Relaxed structures: P63/mmc MoTe2(0001) on C2221 Y3TaO7(110)

4 cells of MoTe2(0001) on 1 of Y3TaO7(110), with [1-100] along [1-10]; the film is strained by +4.7% and +4.6% in the plane and −3.1% along its normal. The learned potential PET-MAD placed the film on the substrate, for up to three pairs of terminations. DFT then relaxed up to 6 Å on each side of the interface, with the rest of the substrate held and the rest of the film rigid, and the same atoms of each slab alone.

The interface (16 Mo, 42 O, 6 Ta, 32 Te and 18 Y atoms), relaxed in r2SCAN+rVV10:
114
Lattice="6.424 0 0 0 7.4245 0 0 0 57.6" pbc="T T F"
O 3.732 2.911 6.665
O 6.274 3.998 7.838
O 6.212 7.154 7.824
O 3.835 5.577 7.933
O 2.575 0.383 8.103
Ta 4.356 3.655 8.136
Y 0.972 1.955 8.273
Y 1.386 5.593 8.276
Ta 4.405 7.366 8.461
O 5.034 1.823 8.807
O 2.386 3.604 8.885
O 4.543 3.871 10.339
O 4.414 7.16 10.305
O 1.075 1.746 10.402
O 1.115 5.653 10.458
Y 5.363 1.853 11.125
Y 2.407 3.727 11.126
Y 5.491 5.468 11.534
Y 2.109 0 11.58
O 3.306 1.867 12.151
O 3.402 5.568 12.205
O 6.317 0.188 12.41
O 6.19 3.405 12.506
O 1.991 7.236 13.903
O 5.908 5.568 13.989
O 1.942 4.02 14.054
Ta 0.054 0 14.404
Y 3.046 1.91 14.395
Ta 0.062 3.712 14.392
Y 3.494 5.622 14.4
O 4.599 0.308 14.741
O 0.632 1.856 14.806
O 4.549 3.524 14.892
O 0.35 7.117 16.29
O 0.224 3.9 16.386
O 3.138 1.856 16.59
O 3.221 5.568 16.649
Y 1.034 1.802 17.222
Y 4.434 3.712 17.274
Y 4.208 0 17.592
Y 1.185 5.515 17.644
O 5.422 1.856 18.216
O 5.505 5.568 18.275
O 1.995 0.188 18.48
O 1.869 3.405 18.576
O 4.082 3.964 20.021
O 4.087 7.225 19.98
O 1.602 5.565 20.063
Ta 2.145 0.006 20.438
Y 5.146 1.916 20.494
Ta 2.217 3.707 20.458
Y 5.584 5.579 20.475
O 2.72 1.839 20.85
O 0.259 0.274 20.935
O 0.293 3.487 20.927
O 2.486 7.101 22.315
O 2.46 3.872 22.465
O 5.127 2.083 22.69
O 5.244 5.427 22.651
Y 0.276 3.697 23.249
Y 3.124 1.584 23.338
Y 6.299 7.397 23.521
Y 3.22 5.637 23.7
O 1.1 1.778 24.062
O 1.079 5.599 24.263
O 4.264 0.016 24.41
Te 3.258 1.871 26.874
Te 0.017 3.693 26.876
Te 3.266 5.523 26.941
Te 0.037 7.417 26.91
Mo 2.19 0.006 28.602
Mo 5.38 1.851 28.631
Mo 2.154 3.678 28.631
Mo 5.419 5.546 28.638
Te 3.246 5.556 30.35
Te 3.242 1.84 30.366
Te 0.033 3.69 30.381
Te 0.055 7.419 30.36
Te 5.404 1.832 33.809
Te 2.192 3.688 33.809
Te 5.404 5.544 33.809
Te 2.192 7.4 33.809
Mo 3.26 1.831 35.554
Mo 0.048 3.687 35.554
Mo 3.26 5.543 35.554
Mo 0.048 7.399 35.554
Te 5.403 1.83 37.299
Te 2.191 3.686 37.299
Te 5.403 5.542 37.299
Te 2.191 7.398 37.299
Te 3.256 1.836 40.705
Te 0.044 3.692 40.705
Te 3.256 5.548 40.705
Te 0.044 7.404 40.705
Mo 5.399 1.835 42.451
Mo 2.187 3.691 42.451
Mo 5.399 5.547 42.451
Mo 2.187 7.403 42.451
Te 3.257 1.832 44.196
Te 0.045 3.688 44.196
Te 3.257 5.544 44.196
Te 0.045 7.4 44.196
Te 5.407 1.831 47.553
Te 2.195 3.687 47.553
Te 5.407 5.543 47.553
Te 2.195 7.4 47.553
Mo 3.262 1.831 49.291
Mo 0.05 3.687 49.291
Mo 3.262 5.543 49.291
Mo 0.05 7.399 49.291
Te 5.406 1.828 51.03
Te 2.194 3.684 51.03
Te 5.406 5.54 51.03
Te 2.194 7.397 51.03

The strained slab of P63/mmc MoTe2(0001) alone (16 Mo and 32 Te atoms), relaxed in r2SCAN+rVV10:
48
Lattice="6.424 0 0 0 7.4245 0 0 0 38.4" pbc="T T F"
Te 3.279 1.824 7.174
Te 0.067 3.68 7.174
Te 3.279 5.537 7.174
Te 0.067 7.393 7.174
Mo 5.42 1.828 8.915
Mo 2.208 3.684 8.915
Mo 5.42 5.54 8.915
Mo 2.208 7.396 8.915
Te 3.278 1.829 10.653
Te 0.066 3.685 10.653
Te 3.278 5.541 10.653
Te 0.066 7.397 10.653
Te 5.423 1.82 14.005
Te 2.21 3.676 14.005
Te 5.423 5.532 14.005
Te 2.21 7.389 14.005
Mo 3.279 1.819 15.751
Mo 0.067 3.675 15.751
Mo 3.279 5.532 15.751
Mo 0.067 7.388 15.751
Te 5.421 1.818 17.495
Te 2.209 3.674 17.495
Te 5.421 5.53 17.495
Te 2.209 7.387 17.495
Te 3.275 1.824 20.902
Te 0.062 3.68 20.902
Te 3.275 5.536 20.902
Te 0.062 7.392 20.902
Mo 5.417 1.823 22.648
Mo 2.205 3.679 22.648
Mo 5.417 5.535 22.648
Mo 2.205 7.392 22.648
Te 3.275 1.82 24.392
Te 0.063 3.676 24.392
Te 3.275 5.532 24.392
Te 0.063 7.389 24.392
Te 5.425 1.819 27.749
Te 2.213 3.675 27.749
Te 5.425 5.532 27.749
Te 2.213 7.388 27.749
Mo 3.28 1.819 29.487
Mo 0.068 3.675 29.487
Mo 3.28 5.531 29.487
Mo 0.068 7.387 29.487
Te 5.424 1.817 31.226
Te 2.212 3.673 31.226
Te 5.424 5.529 31.226
Te 2.212 7.385 31.226

The interface (16 Mo, 42 O, 6 Ta, 32 Te and 18 Y atoms), relaxed in r2SCAN+rVV10:
114
Lattice="6.424 0 0 0 7.4245 0 0 0 57.6" pbc="T T F"
O 2.3 3.737 6.959
O 5.466 1.874 7.107
O 5.433 5.501 7.315
Y 3.35 1.954 7.666
Y 0.265 3.684 7.813
Y 3.425 5.281 8.076
Y 6.245 7.416 8.154
O 1.305 1.722 8.727
O 1.406 5.785 8.696
O 4.07 0.171 8.934
O 4.047 3.376 9.09
O 6.279 3.981 10.472
O 3.817 5.548 10.543
O 6.242 7.205 10.469
Y 0.97 1.871 10.911
Y 1.382 5.624 10.895
Ta 4.317 7.417 10.938
Ta 4.402 3.713 10.963
O 4.941 1.852 11.349
O 2.455 0.242 11.384
O 2.455 3.516 11.432
O 4.671 7.117 12.822
O 4.545 3.9 12.918
O 1.036 1.856 13.123
O 1.118 5.568 13.181
Y 5.355 1.802 13.754
Y 2.332 3.712 13.806
Y 2.106 0 14.124
Y 5.507 5.515 14.176
O 3.32 1.856 14.749
O 3.402 5.568 14.808
O 6.317 0.188 15.012
O 6.19 3.405 15.108
O 1.991 7.236 16.506
O 5.908 5.568 16.592
O 1.942 4.02 16.657
Ta 0.054 0 17.006
Y 3.046 1.91 16.998
Ta 0.062 3.712 16.994
Y 3.494 5.622 17.003
O 4.599 0.308 17.344
O 0.632 1.856 17.409
O 4.549 3.524 17.494
O 0.35 7.117 18.892
O 0.224 3.9 18.988
O 3.146 1.83 19.183
O 3.228 5.575 19.241
Y 1.05 1.761 19.845
Y 4.438 3.71 19.829
Y 4.19 0.012 20.216
Y 1.174 5.54 20.258
O 5.453 1.945 20.908
O 5.464 5.472 20.969
O 2.012 0.145 21.066
O 2.112 3.422 21.092
O 4.194 7.366 22.438
O 1.481 5.519 22.544
Ta 2.132 3.655 22.937
Y 5.151 1.901 23.127
Y 5.537 5.684 23.126
Ta 2.202 7.36 23.138
O 4.003 4.048 23.177
O 0.314 0.289 23.53
O 2.687 1.848 23.458
O 0.323 3.434 23.536
O 2.95 6.477 24.529
Te 5.157 2.416 26.628
Te 1.943 4.291 26.617
Te 5.183 6.139 26.638
Te 1.921 0.628 26.681
Mo 4.078 4.281 28.343
Mo 4.083 0.578 28.362
Mo 0.859 2.468 28.399
Mo 0.898 6.151 28.372
Te 1.946 0.595 30.115
Te 5.133 2.439 30.107
Te 1.962 4.308 30.114
Te 5.159 6.137 30.085
Te 4.097 0.559 33.549
Te 0.885 2.415 33.549
Te 4.097 4.271 33.549
Te 0.885 6.127 33.549
Mo 1.953 0.558 35.294
Mo 5.165 2.414 35.294
Mo 1.953 4.27 35.294
Mo 5.165 6.126 35.294
Te 4.095 0.557 37.039
Te 0.883 2.413 37.039
Te 4.095 4.269 37.039
Te 0.883 6.125 37.039
Te 1.949 0.562 40.445
Te 5.161 2.418 40.445
Te 1.949 4.275 40.445
Te 5.161 6.131 40.445
Mo 4.091 0.562 42.191
Mo 0.879 2.418 42.191
Mo 4.091 4.274 42.191
Mo 0.879 6.13 42.191
Te 1.949 0.558 43.936
Te 5.161 2.415 43.936
Te 1.949 4.271 43.936
Te 5.161 6.127 43.936
Te 4.099 0.558 47.292
Te 0.887 2.414 47.292
Te 4.099 4.27 47.292
Te 0.887 6.126 47.292
Mo 1.954 0.557 49.03
Mo 5.166 2.413 49.03
Mo 1.954 4.269 49.03
Mo 5.166 6.126 49.03
Te 4.098 0.555 50.769
Te 0.886 2.411 50.769
Te 4.098 4.267 50.769
Te 0.886 6.123 50.769

The slab of C2221 Y3TaO7(110) alone (42 O, 6 Ta and 18 Y atoms), relaxed in r2SCAN+rVV10:
66
Lattice="6.424 0 0 0 7.4245 0 0 0 32" pbc="T T F"
O 2.3 3.737 7.113
O 5.466 1.874 7.261
O 5.433 5.501 7.47
Y 3.35 1.954 7.821
Y 0.265 3.684 7.968
Y 3.425 5.281 8.231
Y 6.245 7.416 8.309
O 1.305 1.722 8.881
O 1.406 5.785 8.851
O 4.07 0.171 9.089
O 4.047 3.376 9.245
O 6.279 3.981 10.627
O 6.242 7.205 10.623
O 3.817 5.548 10.698
Y 1.382 5.624 11.049
Y 0.97 1.871 11.066
Ta 4.402 3.713 11.117
Ta 4.317 7.417 11.093
O 2.455 0.242 11.539
O 4.941 1.852 11.504
O 2.455 3.516 11.587
O 4.671 7.117 12.977
O 4.545 3.9 13.073
O 1.036 1.856 13.277
O 1.118 5.568 13.336
Y 5.355 1.802 13.909
Y 2.332 3.712 13.961
Y 2.106 0 14.278
Y 5.507 5.515 14.331
O 3.32 1.856 14.903
O 3.402 5.568 14.962
O 6.317 0.188 15.167
O 6.19 3.405 15.263
O 5.908 5.568 16.746
O 1.991 7.236 16.66
O 1.942 4.02 16.811
Ta 0.062 3.712 17.149
Ta 0.054 0 17.161
Y 3.046 1.91 17.152
Y 3.494 5.622 17.157
O 4.599 0.308 17.498
O 0.632 1.856 17.563
O 4.549 3.524 17.649
O 0.35 7.117 19.047
O 0.224 3.9 19.143
O 3.147 1.831 19.339
O 3.236 5.574 19.403
Y 1.053 1.747 20.007
Y 4.438 3.705 19.967
Y 4.142 0.009 20.415
Y 1.182 5.559 20.42
O 5.432 1.934 21.091
O 5.474 5.457 21.146
O 2.001 0.154 21.213
O 2.13 3.438 21.237
O 1.516 5.531 22.735
O 4.159 7.31 22.661
Ta 2.14 3.652 23.081
Y 5.151 1.876 23.272
Y 5.578 5.663 23.274
O 3.981 4.085 23.42
Ta 2.191 7.362 23.404
O 2.704 1.862 23.606
O 0.269 0.286 23.7
O 0.331 3.438 23.705
O 2.811 6.623 24.881
